Relaxed structures from a DFT study of these cases:
- an O vacancy with 2 N in place of 2 O beside it near the interface of amorphous Al2O3 on amorphous InGa3Zn2O8
- an O vacancy near the interface of amorphous Al2O3 on amorphous InGa3Zn2O8

They can include metastable forms and reference structures, such as a clean host or a free molecule. Learned potentials proposed many of the starting structures, and made any amorphous part.

A periodic cell (Al52Ga30In10N2O155Zn20, charge +2), relaxed in r2SCAN:
269
Lattice="11 0 0 0 11 0 0 0 25.3497" pbc="T T T"
Ga 8.383 3.871 0.215
O 7.881 9.384 0.234
O 0.302 9.912 0.29
In 2.539 3.889 0.416
Zn 7.532 0.326 0.698
Zn 3.644 0.672 0.665
O 5.658 7.183 0.773
Ga 5.565 5.216 0.94
Ga 9.599 9.098 0.923
Ga 3.439 7.314 0.995
O 5.811 3.177 1.196
O 8.961 5.429 1.166
O 3.706 5.451 1.167
In 10.986 6.186 1.239
O 1.526 7.718 1.208
O 8.985 2.792 1.62
O 0.395 1.006 1.748
O 3.003 2.28 1.668
Zn 10.924 2.883 1.659
O 3.295 10.128 1.746
Zn 1.457 9.673 1.902
O 6.262 0.326 2.191
O 8.976 10.543 2.174
O 0.782 4.459 2.319
O 9.852 7.791 2.315
Ga 6.003 2.073 2.604
Zn 8.303 6.405 2.732
O 6.009 5.456 2.794
O 3.927 7.808 2.764
Ga 10.318 0.386 3.103
O 7.254 7.973 3.142
Zn 8.626 3.689 3.232
Ga 5.616 7.239 3.272
Ga 2.769 1.977 3.435
Ga 3.843 9.877 3.459
In 7.276 9.984 3.474
O 0.351 9.813 3.586
O 4.601 2.521 3.839
Zn 4.702 4.564 3.845
O 7.234 2.44 3.948
O 0.876 6.693 3.897
Ga 10.652 8.068 3.967
Ga 1.21 4.79 4.076
O 2.828 0.332 4.17
Zn 2.738 7.108 4.225
O 9.984 1.767 4.304
O 8.706 5.229 4.288
O 5.397 9.781 4.437
O 1.701 2.912 4.574
O 3.057 5.19 4.669
O 2.899 8.869 4.988
O 5.164 7.166 5.121
Zn 1.545 10.288 5.107
O 8.511 10.643 5.07
Ga 8.274 1.499 5.181
Ga 5.426 2.455 5.525
O 5.832 4.251 5.603
O 9.992 8.008 5.658
Zn 10.677 2.855 5.83
O 0.469 4.649 5.831
Ga 4.552 8.758 5.91
In 7.748 4.977 6.14
O 6.611 1.218 6.195
Zn 4.719 5.832 6.383
O 8.731 2.833 6.478
In 2.383 3.825 6.502
Zn 10.669 6.29 6.549
O 3.964 2.363 6.689
O 0.499 10.256 6.7
In 9.055 9.55 6.783
O 4.412 10.352 6.969
O 7.028 9.162 7.294
Ga 6.183 10.77 7.26
O 1.266 6.98 7.448
O 0.879 2.382 7.481
O 9.115 5.688 7.46
Zn 1.556 0.558 7.603
O 6.249 5.921 7.646
O 3.589 5.016 7.743
O 4.118 7.901 7.683
Ga 0.759 8.665 7.745
O 8.779 0.27 8.404
Ga 4.34 1.836 8.392
In 7.93 2.214 8.376
O 10.039 8.707 8.463
Ga 3.703 9.589 8.573
O 6.014 1.03 8.696
Zn 2.774 6.593 8.682
In 6.101 7.71 8.749
O 3.031 0.672 8.867
Ga 5.359 4.752 8.918
O 1.907 9.442 8.916
O 7.047 3.924 9.13
Ga 0.299 2.671 9.237
Zn 8.604 5.185 9.21
O 9.562 3.187 9.543
O 4.437 3.202 9.602
O 5.208 9.407 9.639
O 1.534 3.931 9.835
O 4.812 6.186 10.001
O 7.718 7.23 9.961
Ga 9.424 7.884 9.957
Ga 9.416 0.029 10.12
O 0.088 0.962 10.124
Zn 1.776 10.973 10.319
Zn 5.731 0.029 10.362
O 9.9 6.181 10.534
O 2.009 6.874 10.569
Ga 3.045 3.318 10.765
O 8.026 0.978 11.131
O 9.733 9.446 11.059
In 0.677 5.39 11.194
O 2.864 9.811 11.345
O 2.427 1.76 11.535
In 9.178 2.756 11.62
Ga 4.539 6.268 11.828
Zn 7.921 6.258 11.807
Ga 2.201 8.222 11.838
O 5.197 0.808 11.949
O 0.054 3.512 12.129
O 3.685 4.51 12.075
O 8.079 4.357 12.31
O 6.158 6.934 12.407
Zn 3.499 0.197 12.549
Ga 6.835 0.971 12.732
Ga 0.94 1.628 12.715
O 3.527 7.428 12.901
Ga 9.93 9.049 12.905
O 8.556 7.817 13.015
O 0.666 8.279 12.989
O 10.104 1.298 13.054
O 0.685 5.643 13.31
O 1.762 0.106 13.489
Ga 6.83 8.31 13.512
Zn 3.412 3.664 13.699
O 6.865 10.24 13.7
Al 0.242 4.079 13.946
O 1.554 2.818 14.007
Al 7.923 3.978 14.031
N 7.066 2.291 14.052
Al 0.741 7.06 14.311
O 9.877 9.988 14.477
O 9.612 3.855 14.625
Al 3.796 7.534 14.729
Ga 9.719 0.84 14.83
O 7.529 5.566 14.787
N 5.946 1.734 14.977
O 4.278 5.753 14.967
O 5.858 7.724 15.023
O 3.439 9.361 14.984
Al 2.049 10.52 15.105
Al 6.665 0.073 15.319
O 2.167 6.879 15.262
O 10.387 7.273 15.387
O 3.376 3.488 15.593
Al 5.917 5.89 15.625
O 0.923 4.341 15.79
Al 8.765 6.559 15.787
Al 1.632 2.553 15.874
Al 2.673 5.233 15.867
O 8.304 0.356 16.007
O 2.45 0.986 16.003
O 10.767 1.92 16.008
O 8.349 8.315 16.046
Al 10.074 8.995 16.038
Al 4.98 2.794 16.145
O 0.797 9.693 16.065
Al 9.945 3.587 16.443
O 5.85 9.932 16.372
O 5.931 4.256 16.482
Al 4.19 9.443 16.618
Al 6.693 8.35 16.705
O 9.116 5.204 16.904
O 8.249 2.903 16.99
O 4.216 7.733 16.977
O 6.877 6.498 17.104
Al 7.459 4.459 17.363
Al 8.137 1.256 17.546
O 4.511 1.982 17.61
O 2.729 5.384 17.606
O 3.08 10.242 17.617
O 1.756 2.64 17.769
Al 1.335 9.682 17.781
Al 2.89 1.072 17.898
Al 3.055 7.062 18.147
O 10.337 9.165 18.079
O 10.517 3.525 18.207
O 1.575 8.015 18.235
O 6.698 0.644 18.329
Al 1.381 4.403 18.388
O 6.99 8.641 18.426
O 9.546 0.87 18.529
Al 0.118 1.847 18.527
O 1.099 0.271 18.564
O 0.283 5.786 18.574
Al 7.406 6.932 18.904
Al 10.929 7.49 18.95
Al 9.624 5.128 18.96
O 9.156 6.939 19.039
O 7.669 4.86 19.063
Al 5.311 1.616 19.194
Al 6.534 10.125 19.412
Al 9.61 10.278 19.353
O 3.59 0.997 19.639
O 4.892 9.405 19.68
O 3.626 6.851 19.779
O 6.128 2.981 20.104
O 2.049 4.3 20.088
O 6.123 6.514 20.059
O 0.654 1.945 20.239
O 8.12 10.1 20.242
Al 1.144 0.196 20.479
Al 6.299 4.772 20.513
O 5.889 0.53 20.623
O 2.272 9.796 20.582
O 9.933 4.758 20.671
O 0.343 7.543 20.672
Al 5.061 7.885 20.659
Al 3.944 10.539 20.671
Al 3.099 5.558 20.838
O 10.611 10.346 20.763
Al 1.458 3.076 21.258
O 4.529 4.659 21.391
Al 6.716 1.895 21.474
Al 0.191 5.876 21.548
Al 1.88 8.199 21.541
O 6.4 8.613 21.648
O 1.944 6.293 21.941
O 3.733 8.221 21.901
Al 7.762 9.597 21.912
O 8.395 2.378 21.975
O 7.329 4.926 22.023
Al 9.018 4.258 22.147
O 1.155 0.444 22.273
O 2.835 2.484 22.251
O 0.543 4.017 22.397
O 4.068 10.969 22.477
Al 10.775 10.207 22.591
Al 4.269 3.442 22.663
O 9.252 9.078 22.724
O 5.76 2.506 22.84
O 9.913 6.063 22.77
O 7.252 0.108 22.879
Al 2.63 0.856 23.046
O 0.964 8.865 23.043
Al 8.575 1.374 23.46
Al 6.697 5.782 23.452
O 5.12 6.403 23.477
Al 4.319 7.92 23.505
Al 5.519 10.804 23.526
Al 9.358 7.494 23.554
O 10.083 0.499 23.872
O 9.364 3.797 23.945
Al 0.127 3.996 24.072
O 7.695 7.125 24.061
O 5.478 9.152 24.176
O 4.141 3.506 24.426
O 2.201 0.566 24.696
O 2.981 8.016 24.653
Al 5.798 2.615 24.755
O 6.722 4.577 24.822
Al 1.155 8.4 24.785
O 5.23 0.875 24.901
O 7.63 1.939 24.867
O 1.006 5.189 25.006
O 10.372 7.716 24.996
O 0.6 2.616 25.079
Al 6.675 8.195 25.084
Al 0.49 0.766 25.219

A periodic cell (Al52Ga30In10N2O155Zn20, charge +2), relaxed in r2SCAN:
269
Lattice="11 0 0 0 11 0 0 0 25.3497" pbc="T T T"
Ga 8.369 3.884 0.214
O 7.869 9.388 0.219
O 0.282 9.912 0.282
In 2.513 3.901 0.426
Zn 7.567 0.343 0.717
Zn 3.607 0.683 0.69
O 5.601 7.167 0.671
Ga 9.586 9.104 0.925
Ga 5.539 5.218 0.959
Ga 3.423 7.326 1.005
O 8.943 5.453 1.148
O 5.784 3.203 1.203
O 3.68 5.458 1.173
O 1.513 7.733 1.209
In 10.979 6.197 1.254
O 8.995 2.823 1.605
O 2.976 2.292 1.672
Zn 10.937 2.864 1.692
O 3.279 10.1 1.717
O 0.362 0.984 1.776
Zn 1.424 9.731 1.909
O 8.975 10.573 2.121
O 6.253 0.365 2.173
O 0.771 4.467 2.321
O 9.846 7.805 2.324
Ga 6.026 2.109 2.617
Zn 8.286 6.415 2.738
O 6.003 5.514 2.793
O 3.936 7.809 2.765
O 7.235 8.004 3.051
Ga 10.264 0.393 3.169
Zn 8.69 3.713 3.245
Ga 2.795 2.009 3.449
Ga 5.615 7.283 3.352
Ga 3.838 9.866 3.431
In 7.264 10.016 3.435
O 0.351 9.839 3.605
O 4.619 2.549 3.844
O 7.279 2.502 3.909
Zn 4.732 4.582 3.862
O 0.898 6.714 3.871
Ga 10.68 8.084 3.959
O 2.857 0.344 4.131
Ga 1.229 4.809 4.071
Zn 2.751 7.131 4.247
O 9.996 1.876 4.298
O 8.714 5.271 4.293
O 5.403 9.729 4.372
O 1.731 2.947 4.58
O 3.076 5.222 4.661
O 8.637 10.704 4.877
O 2.916 8.892 4.996
Zn 1.589 10.341 5.116
Ga 8.277 1.551 5.179
O 5.174 7.195 5.174
Ga 5.429 2.459 5.546
O 5.853 4.262 5.596
O 10.028 8.027 5.656
O 0.478 4.705 5.816
Zn 10.652 2.927 5.881
Ga 4.575 8.825 5.931
O 6.598 1.134 6.015
In 7.766 4.986 6.166
Zn 4.753 5.823 6.398
O 8.692 2.895 6.496
In 2.408 3.861 6.498
Zn 10.683 6.318 6.567
In 9.079 9.612 6.638
O 4.002 2.435 6.727
O 0.53 10.321 6.68
O 4.477 10.431 6.935
O 7.061 9.182 7.18
Ga 6.249 10.824 7.286
O 0.927 2.517 7.483
O 9.123 5.747 7.481
O 1.2 7.057 7.548
O 6.278 5.953 7.639
Zn 1.476 0.636 7.708
O 3.568 5.09 7.736
O 4.159 8.026 7.715
Ga 0.779 8.777 7.76
O 8.853 0.313 7.967
Ga 4.392 1.933 8.445
In 8.021 2.225 8.481
O 10.037 8.976 8.531
O 6.091 1.176 8.617
Zn 2.831 6.725 8.606
Ga 3.804 9.768 8.609
In 6.14 7.812 8.693
O 3.106 0.723 8.843
O 1.989 9.489 8.894
Ga 5.433 4.822 8.986
O 7.115 3.992 9.185
Zn 8.763 5.107 9.244
Ga 0.36 2.734 9.259
O 9.629 3.189 9.6
O 5.425 9.656 9.559
Ga 9.611 10.82 9.634
O 0.225 0.854 9.677
O 4.444 3.301 9.657
O 4.867 6.359 9.899
Ga 9.445 7.912 9.942
O 7.716 7.327 9.979
O 1.566 3.892 10.068
Zn 1.89 0.066 10.309
O 10.044 6.242 10.322
Zn 6.3 0.168 10.396
O 8.209 0.869 10.475
O 2.213 6.912 10.699
Ga 3.151 3.354 10.983
O 9.764 9.451 11.006
In 0.655 5.41 11.228
O 2.97 9.82 11.25
Ga 4.023 6.556 11.54
O 2.479 1.71 11.56
In 9.172 2.321 11.688
Zn 7.508 6.443 11.707
O 5.364 0.935 11.905
Ga 2.068 8.426 11.921
O 3.813 4.714 12.046
O 10.499 3.81 12.201
Zn 3.712 0.155 12.444
O 7.199 4.631 12.476
O 5.772 7.066 12.454
O 10.383 0.923 12.779
Ga 1.158 1.357 12.878
Ga 9.775 9.126 12.853
O 3.316 7.568 13.002
O 8.342 7.9 12.955
O 0.524 8.294 12.965
Zn 5.393 5.068 13.156
Ga 6.409 1.231 13.34
O 0.879 5.606 13.295
O 2.072 10.899 13.526
N 8.053 2.156 13.624
Ga 6.646 8.363 13.586
Al 0.172 4.098 13.884
Al 8.017 4.07 13.935
O 6.577 10.225 13.899
O 1.302 2.75 13.979
Al 0.809 7.046 14.257
O 9.684 10.023 14.455
Ga 9.428 0.963 14.63
O 9.591 4.293 14.687
O 4.369 5.688 14.837
Al 3.775 7.487 14.772
O 7.425 5.481 14.97
N 5.622 1.543 15.051
O 3.482 9.261 15.149
O 5.858 7.683 15.158
Al 2.117 10.416 15.204
O 2.179 6.784 15.302
O 10.396 7.247 15.258
O 3.22 3.43 15.616
Al 6.497 10.946 15.555
Al 8.868 6.411 15.705
O 10.546 1.962 15.847
Al 1.568 2.538 15.79
O 0.82 4.297 15.836
Al 2.587 5.079 15.791
Al 5.835 5.879 15.828
Al 10.019 8.961 15.911
O 8.144 0.345 16.042
O 2.327 0.942 16.033
O 0.739 9.611 16.036
O 8.38 8.149 16.112
Al 4.749 2.794 16.18
Al 9.93 3.625 16.435
O 5.795 4.194 16.596
O 5.803 9.791 16.639
Al 6.752 8.246 16.808
Al 4.151 9.27 16.805
O 8.188 2.926 16.955
O 9.091 5.23 17.028
O 4.164 7.546 17.036
O 6.755 6.426 17.292
Al 7.392 4.459 17.392
Al 8.103 1.281 17.545
O 2.656 5.279 17.567
O 2.97 10.173 17.625
O 4.394 1.929 17.654
O 1.634 2.561 17.774
Al 1.211 9.612 17.788
Al 2.779 1.02 17.909
Al 2.944 6.924 18.143
O 10.447 3.488 18.231
O 1.513 7.947 18.247
O 10.313 9.122 18.152
O 6.655 0.666 18.353
Al 1.325 4.325 18.364
O 9.494 0.855 18.539
O 7.048 8.588 18.529
O 1.021 0.214 18.589
Al 0.059 1.818 18.567
O 0.259 5.733 18.661
Al 9.581 5.064 18.997
Al 7.387 6.866 19.009
Al 10.87 7.449 18.981
O 7.625 4.787 19.128
Al 5.223 1.584 19.207
O 9.131 6.876 19.176
Al 6.505 10.107 19.406
Al 9.573 10.266 19.372
O 4.849 9.354 19.647
O 3.49 0.942 19.669
O 3.579 6.784 19.769
O 6.051 2.918 20.146
O 2.025 4.234 20.079
O 6.082 6.462 20.139
O 0.6 1.9 20.274
O 8.078 10.152 20.277
Al 1.122 0.151 20.488
Al 6.257 4.705 20.536
O 5.789 0.466 20.626
Al 5 7.829 20.636
O 2.243 9.742 20.606
O 9.899 4.681 20.715
O 0.306 7.496 20.713
Al 3.918 10.501 20.683
Al 3.063 5.493 20.823
O 10.58 10.304 20.785
Al 1.439 3.028 21.267
O 4.484 4.619 21.418
Al 6.66 1.812 21.493
Al 0.151 5.796 21.583
Al 1.848 8.179 21.564
O 6.357 8.622 21.61
O 1.912 6.272 21.912
O 3.709 8.179 21.899
Al 7.728 9.607 21.927
O 8.343 2.343 21.964
O 7.287 4.88 22.044
Al 8.944 4.174 22.145
O 1.127 0.404 22.285
O 2.81 2.436 22.265
O 0.577 4.013 22.416
O 4.025 10.92 22.5
Al 10.74 10.194 22.61
Al 4.234 3.397 22.679
O 9.211 9.069 22.736
O 9.895 6.036 22.804
O 7.201 0.124 22.866
O 5.72 2.458 22.857
Al 2.595 0.818 23.064
O 0.927 8.838 23.054
O 5.104 6.406 23.424
Al 8.551 1.389 23.475
Al 6.684 5.77 23.456
Al 4.302 7.928 23.513
Al 5.479 10.822 23.548
Al 9.347 7.483 23.563
O 10.047 0.497 23.88
O 9.341 3.735 23.926
O 7.671 7.126 24.04
Al 0.103 3.985 24.079
O 5.484 9.151 24.142
O 4.118 3.514 24.434
O 2.964 8.014 24.648
O 2.166 0.558 24.715
Al 5.765 2.61 24.776
O 6.707 4.582 24.824
Al 1.136 8.402 24.803
O 5.18 0.88 24.918
O 7.593 1.938 24.876
O 0.974 5.188 25.008
O 10.35 7.715 25.007
O 0.577 2.611 25.092
Al 6.673 8.204 25.073
Al 0.458 0.766 25.243

A periodic cell (Al52Ga30In10N2O155Zn20, charge +2), relaxed in r2SCAN:
269
Lattice="11 0 0 0 11 0 0 0 25.3497" pbc="T T T"
Ga 8.374 3.883 0.209
O 7.869 9.385 0.222
O 0.291 9.906 0.278
In 2.53 3.897 0.42
Zn 7.543 0.333 0.708
Zn 3.632 0.673 0.675
O 5.622 7.186 0.731
Ga 9.589 9.1 0.915
Ga 5.555 5.227 0.95
Ga 3.445 7.324 0.999
O 5.8 3.194 1.195
O 8.949 5.439 1.161
O 3.695 5.455 1.173
In 10.98 6.189 1.243
O 1.521 7.719 1.203
O 8.994 2.803 1.598
O 0.384 0.995 1.747
O 2.993 2.284 1.666
Zn 10.933 2.873 1.661
O 3.296 10.114 1.739
Zn 1.451 9.685 1.889
O 8.968 10.553 2.146
O 6.257 0.347 2.192
O 0.778 4.459 2.316
O 9.845 7.798 2.311
Ga 6.018 2.098 2.607
Zn 8.287 6.421 2.727
O 6.001 5.491 2.802
O 3.924 7.809 2.778
Ga 10.297 0.386 3.11
O 7.24 7.989 3.126
Zn 8.663 3.717 3.212
Ga 5.608 7.264 3.331
Ga 2.781 1.99 3.437
Ga 3.845 9.867 3.455
In 7.266 10.001 3.471
O 0.351 9.821 3.573
O 4.609 2.545 3.837
O 7.265 2.492 3.912
Zn 4.707 4.579 3.852
O 0.882 6.696 3.883
Ga 10.661 8.073 3.954
Ga 1.215 4.793 4.071
O 2.85 0.339 4.157
O 9.994 1.809 4.279
O 8.721 5.256 4.279
Zn 2.737 7.116 4.254
O 5.394 9.755 4.431
O 1.713 2.921 4.575
O 3.059 5.198 4.672
O 2.897 8.878 5.01
O 8.572 10.67 4.99
Zn 1.551 10.311 5.082
Ga 8.275 1.527 5.152
O 5.145 7.186 5.165
Ga 5.415 2.465 5.531
O 5.848 4.259 5.614
O 10.025 8.03 5.652
Zn 10.692 2.855 5.823
O 0.473 4.66 5.826
Ga 4.539 8.789 5.951
O 6.593 1.171 6.06
In 7.775 4.978 6.136
Zn 4.757 5.828 6.408
O 8.719 2.852 6.469
In 2.396 3.859 6.506
Zn 10.694 6.31 6.542
O 3.967 2.385 6.703
In 9.091 9.59 6.734
O 0.534 10.293 6.681
O 4.432 10.394 6.982
O 7.057 9.182 7.247
Ga 6.214 10.794 7.228
O 0.917 2.392 7.449
O 1.296 7.006 7.432
O 9.131 5.729 7.451
Zn 1.641 0.576 7.57
O 6.277 5.954 7.67
Ga 0.8 8.699 7.71
O 3.601 5.049 7.753
O 4.16 7.975 7.766
O 8.881 0.278 8.188
Ga 4.389 1.865 8.405
In 7.987 2.221 8.402
O 10.08 8.758 8.46
O 6.083 1.109 8.613
Zn 2.806 6.647 8.682
Ga 3.795 9.697 8.662
In 6.13 7.783 8.751
O 3.078 0.709 8.893
Ga 5.403 4.792 8.943
O 1.966 9.481 8.857
Ga 0.327 2.678 9.197
O 7.083 3.947 9.161
Zn 8.643 5.177 9.189
O 9.608 3.225 9.513
O 4.473 3.234 9.614
O 5.37 9.585 9.654
O 1.542 3.94 9.818
Ga 9.444 7.894 9.928
Ga 9.491 10.978 9.918
O 0.12 0.955 10.032
O 4.815 6.226 10.008
O 7.721 7.3 9.978
Zn 1.747 10.937 10.262
Zn 6.203 0.158 10.376
O 9.876 6.186 10.529
O 1.969 6.878 10.562
O 8.071 0.98 10.72
Ga 3.048 3.324 10.736
O 9.766 9.464 11.011
In 0.65 5.375 11.171
O 2.845 9.769 11.282
O 2.396 1.785 11.521
In 9.097 2.691 11.558
Ga 4.52 6.278 11.823
Zn 7.901 6.268 11.764
Ga 2.153 8.209 11.84
O 5.17 0.842 11.89
O 10.981 3.526 12.111
O 3.665 4.524 12.054
O 8.016 4.324 12.284
Zn 3.434 0.201 12.41
O 6.142 6.889 12.442
Ga 0.887 1.625 12.679
O 3.499 7.429 12.896
Ga 9.893 9.099 12.865
O 10.045 1.292 12.962
O 8.526 7.846 12.985
O 0.631 8.307 13.003
Ga 6.396 0.971 13.157
O 0.682 5.66 13.298
O 1.734 0.1 13.437
Ga 6.806 8.262 13.549
Zn 3.31 3.721 13.669
O 6.753 10.185 13.837
Al 0.225 4.091 13.908
O 1.508 2.811 13.978
Al 7.972 4.021 14.009
N 7.426 2.159 14.208
Al 0.697 7.077 14.316
O 9.754 10.053 14.424
O 9.62 3.931 14.627
Ga 9.495 0.946 14.749
Al 3.753 7.515 14.719
O 7.504 5.572 14.774
N 6.073 1.637 15.016
O 4.229 5.723 14.958
O 5.795 7.684 15.041
O 3.382 9.336 14.996
Al 1.984 10.505 15.063
O 2.128 6.868 15.267
O 10.324 7.316 15.37
O 3.384 3.429 15.544
Al 6.723 10.925 15.508
Al 5.877 5.854 15.603
Al 1.573 2.523 15.844
O 0.939 4.33 15.775
Al 8.738 6.561 15.791
O 10.685 1.937 15.931
Al 2.639 5.212 15.863
O 2.402 0.963 15.973
O 8.251 8.302 16.043
Al 9.963 9.065 15.987
O 0.712 9.704 16.027
Al 4.967 2.754 16.131
O 8.339 0.236 16.158
Al 9.913 3.574 16.44
O 5.93 4.201 16.425
O 5.776 9.863 16.476
Al 4.106 9.401 16.638
Al 6.593 8.261 16.762
O 9.085 5.192 16.899
O 8.219 2.88 17.004
O 4.191 7.698 17.002
O 6.819 6.431 17.119
Al 7.43 4.451 17.362
Al 8.139 1.25 17.621
O 4.494 1.932 17.58
O 2.716 5.354 17.602
O 2.999 10.222 17.608
O 1.722 2.616 17.748
Al 1.246 9.673 17.751
Al 2.846 1.044 17.884
Al 3.006 7.04 18.15
O 10.3 9.171 18.087
O 10.497 3.513 18.199
O 1.531 8.005 18.205
O 6.674 0.616 18.334
Al 1.363 4.386 18.381
O 6.958 8.575 18.465
O 1.055 0.261 18.567
O 9.535 0.896 18.604
Al 0.103 1.846 18.561
O 0.265 5.77 18.562
Al 7.384 6.879 18.942
Al 10.9 7.477 18.941
Al 9.61 5.109 18.961
O 9.136 6.912 19.038
O 7.646 4.838 19.067
Al 5.282 1.581 19.189
Al 6.503 10.075 19.435
Al 9.6 10.277 19.372
O 3.56 0.98 19.621
O 4.841 9.384 19.653
O 3.584 6.837 19.778
O 6.106 2.944 20.099
O 2.029 4.286 20.083
O 6.08 6.473 20.073
O 8.104 10.107 20.237
O 0.652 1.936 20.255
Al 1.127 0.182 20.49
Al 6.259 4.734 20.529
O 5.847 0.497 20.62
Al 5.027 7.868 20.643
O 2.248 9.785 20.585
O 9.919 4.738 20.67
O 0.327 7.525 20.662
Al 3.921 10.523 20.668
Al 3.076 5.543 20.842
O 10.596 10.333 20.781
Al 1.451 3.072 21.269
O 4.5 4.627 21.383
Al 6.696 1.853 21.48
Al 1.859 8.19 21.539
Al 0.173 5.864 21.552
O 6.388 8.626 21.579
O 1.926 6.285 21.943
O 3.716 8.219 21.892
Al 7.746 9.599 21.907
O 8.375 2.369 21.965
O 7.307 4.908 22.021
Al 8.994 4.243 22.142
O 1.137 0.433 22.284
O 2.818 2.471 22.259
O 0.538 4.02 22.399
O 4.046 10.961 22.475
Al 10.757 10.2 22.605
Al 4.252 3.426 22.669
O 9.229 9.075 22.727
O 5.742 2.491 22.837
O 9.887 6.056 22.762
O 7.228 0.12 22.857
O 0.943 8.85 23.041
Al 2.612 0.844 23.055
Al 6.679 5.778 23.445
O 5.103 6.397 23.426
Al 8.563 1.384 23.462
Al 4.304 7.913 23.497
Al 5.498 10.811 23.526
Al 9.343 7.489 23.554
O 10.063 0.497 23.876
O 9.351 3.779 23.934
O 7.674 7.126 24.046
Al 0.115 3.988 24.074
O 5.477 9.149 24.141
O 4.13 3.507 24.427
O 2.974 8.014 24.648
O 2.19 0.555 24.704
Al 5.784 2.615 24.76
O 6.712 4.584 24.818
Al 1.147 8.391 24.785
O 5.209 0.877 24.901
O 7.609 1.938 24.865
O 0.989 5.186 25.005
O 10.359 7.709 24.993
O 0.596 2.61 25.073
Al 6.663 8.201 25.073
Al 0.478 0.762 25.223
